Relaxed surfaces of AlRu2Si2 (P4/mmm)

Miller indices refer to the conventional cell with roughly a = 2.9 Å, c = 8.2 Å. A slab's termination, or an adsorbate's site, needn't be the most stable one. Unless it was free, the lattice is the bulk crystal's, which may come from another functional.

A (001) slab (2 Al, 4 Ru and 4 Si atoms), relaxed in r2SCAN:
10
Lattice="2.935 0 0 0 2.935 0 0 0 28.2755" pbc="T T F"
Si 0 0 7.26
Ru 1.467 1.467 8.48
Al 0 0 10.102
Ru 1.467 1.467 11.676
Si 0 0 12.969
Si 0 0 15.307
Ru 1.467 1.467 16.6
Al 0 0 18.173
Ru 1.467 1.467 19.795
Si 0 0 21.016

A (102) slab (6 Al, 12 Ru and 12 Si atoms), relaxed in r2SCAN:
30
Lattice="2.935 0 0 0 10.0043 0 0 0 27.6803" pbc="T T F"
Si 0 2.253 7.436
Ru 1.467 0.483 7.742
Al 0 8.324 7.883
Ru 1.467 6.248 8.23
Si 0 4.393 8.471
Si 0 0.582 9.652
Ru 1.467 8.727 10.077
Al 0 6.567 10.258
Ru 1.467 4.376 10.475
Si 0 2.517 10.978
Si 0 8.888 11.982
Ru 1.467 6.99 12.411
Al 0 4.829 12.626
Ru 1.467 2.68 12.899
Si 0 0.797 13.343
Si 0 7.157 14.338
Ru 1.467 5.274 14.782
Al 0 3.125 15.054
Ru 1.467 0.964 15.269
Si 0 9.07 15.699
Si 0 5.437 16.702
Ru 1.467 3.578 17.205
Al 0 1.387 17.423
Ru 1.467 9.232 17.603
Si 0 7.372 18.029
Si 0 3.561 19.209
Ru 1.467 1.706 19.451
Al 0 9.634 19.797
Ru 1.467 7.471 19.939
Si 0 5.701 20.245

A (103) slab (6 Al, 12 Ru and 12 Si atoms), relaxed in r2SCAN:
30
Lattice="2.935 0 0 0 11.9648 0 0 0 24.7413" pbc="T T F"
Si 0 1.636 7.341
Ru 1.467 3.429 7.309
Al 0 5.52 7.392
Ru 1.467 7.633 7.647
Si 0 9.426 7.689
Ru 1.467 1.144 9.173
Si 0 11.185 9.235
Al 0 3.362 9.397
Ru 1.467 5.485 9.617
Si 0 7.4 9.553
Si 0 9.016 11.246
Ru 1.467 10.963 11.157
Al 0 1.161 11.382
Si 0 5.27 11.518
Ru 1.467 3.311 11.571
Si 0 6.866 13.223
Ru 1.467 8.825 13.17
Al 0 10.975 13.359
Si 0 3.12 13.495
Ru 1.467 1.173 13.585
Ru 1.467 6.652 15.124
Si 0 4.736 15.188
Al 0 8.774 15.344
Si 0 0.951 15.506
Ru 1.467 10.992 15.568
Si 0 2.71 17.052
Ru 1.467 4.503 17.094
Al 0 6.616 17.35
Ru 1.467 8.707 17.432
Si 0 10.5 17.4

A (110) slab (6 Al, 12 Ru and 12 Si atoms), relaxed in r2SCAN:
30
Lattice="4.1507 0 0 0 8.1012 0 0 0 24.7966" pbc="T T F"
Al 0 0 7.122
Si 0 2.743 7.165
Si 0 5.358 7.165
Ru 2.075 1.533 7.264
Ru 2.075 6.569 7.264
Si 2.075 2.87 9.241
Si 2.075 5.231 9.241
Al 2.075 0 9.285
Ru 0 1.624 9.31
Ru 0 6.478 9.31
Al 0 0 11.371
Ru 2.075 1.622 11.354
Si 0 2.875 11.363
Si 0 5.226 11.363
Ru 2.075 6.479 11.354
Al 2.075 0 13.425
Ru 0 1.622 13.443
Si 2.075 2.875 13.434
Si 2.075 5.226 13.434
Ru 0 6.479 13.443
Al 0 0 15.511
Ru 2.075 1.624 15.486
Ru 2.075 6.478 15.486
Si 0 2.87 15.556
Si 0 5.231 15.556
Ru 0 1.533 17.533
Ru 0 6.569 17.533
Si 2.075 2.743 17.632
Si 2.075 5.358 17.632
Al 2.075 0 17.674
